Relaxed structures: Tl2At3

In Tl2At3, every Tl atom was replaced by Al, Ga or In. Each began in the structure of Tl2At3, and the atoms and the lattice relaxed within its symmetry.

Tl2At3 (I41/amd), relaxed in r2SCAN (VASP):
{"group": "I4_1/amd", "origin": 2, "cell": {"a": 6.811, "c": 18.342}, "sites": [["At", "4a", 0, 0.25, 0.875], ["At", "8d", 0, 0, 0.5], ["Tl", "8e", 0, 0.25, 0.0715]]}

Tl2At3 (I41/amd), relaxed in HSE06 (our DFT code):
{"group": "I4_1/amd", "origin": 2, "cell": {"a": 6.795, "c": 18.524}, "sites": [["At", "4a", 0, 0.25, 0.875], ["At", "8d", 0, 0, 0.5], ["Tl", "8e", 0, 0.25, 0.0722]]}

Tl2At3 (I41/amd), relaxed in LDA (CP2K):
{"group": "I4_1/amd", "origin": 2, "cell": {"a": 6.631, "c": 17.603}, "sites": [["At", "4a", 0, 0.25, 0.875], ["At", "8d", 0, 0, 0.5], ["Tl", "8e", 0, 0.25, 0.0712]]}

Al2At3 (I41/amd), relaxed in r2SCAN (VASP):
{"group": "I4_1/amd", "origin": 2, "cell": {"a": 6.702, "c": 16.946}, "sites": [["Al", "8e", 0, 0.25, 0.082], ["At", "4a", 0, 0.25, 0.875], ["At", "8d", 0, 0, 0.5]]}

Al2At3 (I41/amd), relaxed in HSE06 (our DFT code):
{"group": "I4_1/amd", "origin": 2, "cell": {"a": 6.621, "c": 16.962}, "sites": [["Al", "8e", 0, 0.25, 0.1713], ["At", "4b", 0, 0.25, 0.375], ["At", "8c", 0, 0, 0]]}

Al2At3 (I41/amd), relaxed in LDA (CP2K):
{"group": "I4_1/amd", "origin": 2, "cell": {"a": 6.539, "c": 16.406}, "sites": [["Al", "8e", 0, 0.25, 0.0758], ["At", "4a", 0, 0.25, 0.875], ["At", "8d", 0, 0, 0.5]]}

Ga2At3 (I41/amd), relaxed in HSE06 (our DFT code):
{"group": "I4_1/amd", "origin": 2, "cell": {"a": 6.646, "c": 17.064}, "sites": [["At", "4a", 0, 0.25, 0.875], ["At", "8d", 0, 0, 0.5], ["Ga", "8e", 0, 0.25, 0.0775]]}

Ga2At3 (I41/amd), relaxed in LDA (CP2K):
{"group": "I4_1/amd", "origin": 2, "cell": {"a": 6.513, "c": 16.359}, "sites": [["At", "4a", 0, 0.25, 0.875], ["At", "8d", 0, 0, 0.5], ["Ga", "8e", 0, 0.25, 0.075]]}

In2At3 (I41/amd), relaxed in r2SCAN (VASP):
{"group": "I4_1/amd", "origin": 2, "cell": {"a": 6.788, "c": 18.088}, "sites": [["At", "4a", 0, 0.25, 0.875], ["At", "8d", 0, 0, 0.5], ["In", "8e", 0, 0.25, 0.0738]]}

In2At3 (I41/amd), relaxed in HSE06 (our DFT code):
{"group": "I4_1/amd", "origin": 2, "cell": {"a": 6.759, "c": 18.231}, "sites": [["At", "4a", 0, 0.25, 0.875], ["At", "8d", 0, 0, 0.5], ["In", "8e", 0, 0.25, 0.0736]]}

In2At3 (I41/amd), relaxed in LDA (CP2K):
{"group": "I4_1/amd", "origin": 2, "cell": {"a": 6.612, "c": 17.385}, "sites": [["At", "4a", 0, 0.25, 0.875], ["At", "8d", 0, 0, 0.5], ["In", "8e", 0, 0.25, 0.0723]]}

Al2At3 (I41/amd), held on the lattice of Tl2At3, relaxed in PBEsol (our DFT code):
{"group": "I4_1/amd", "origin": 2, "cell": {"a": 6.653, "c": 17.816}, "sites": [["Al", "8e", 0, 0.25, 0.0877], ["At", "4a", 0, 0.25, 0.875], ["At", "8d", 0, 0, 0.5]]}

Al2At3 (I41/amd), held on the lattice of Tl2At3, relaxed in r2SCAN (VASP):
{"group": "I4_1/amd", "origin": 2, "cell": {"a": 6.812, "c": 18.342}, "sites": [["Al", "8e", 0, 0.25, 0.1523], ["At", "4b", 0, 0.25, 0.375], ["At", "8c", 0, 0, 0]]}

Al2At3 (I41/amd), held on the lattice of Tl2At3, relaxed in HSE06 (our DFT code):
{"group": "I4_1/amd", "origin": 2, "cell": {"a": 6.798, "c": 18.528}, "sites": [["Al", "8e", 0, 0.25, 0.0981], ["At", "4a", 0, 0.25, 0.875], ["At", "8d", 0, 0, 0.5]]}

Al2At3 (I41/amd), held on the lattice of Tl2At3, relaxed in LDA (CP2K):
{"group": "I4_1/amd", "origin": 2, "cell": {"a": 6.63, "c": 17.604}, "sites": [["Al", "8e", 0, 0.25, 0.1695], ["At", "4b", 0, 0.25, 0.375], ["At", "8c", 0, 0, 0]]}
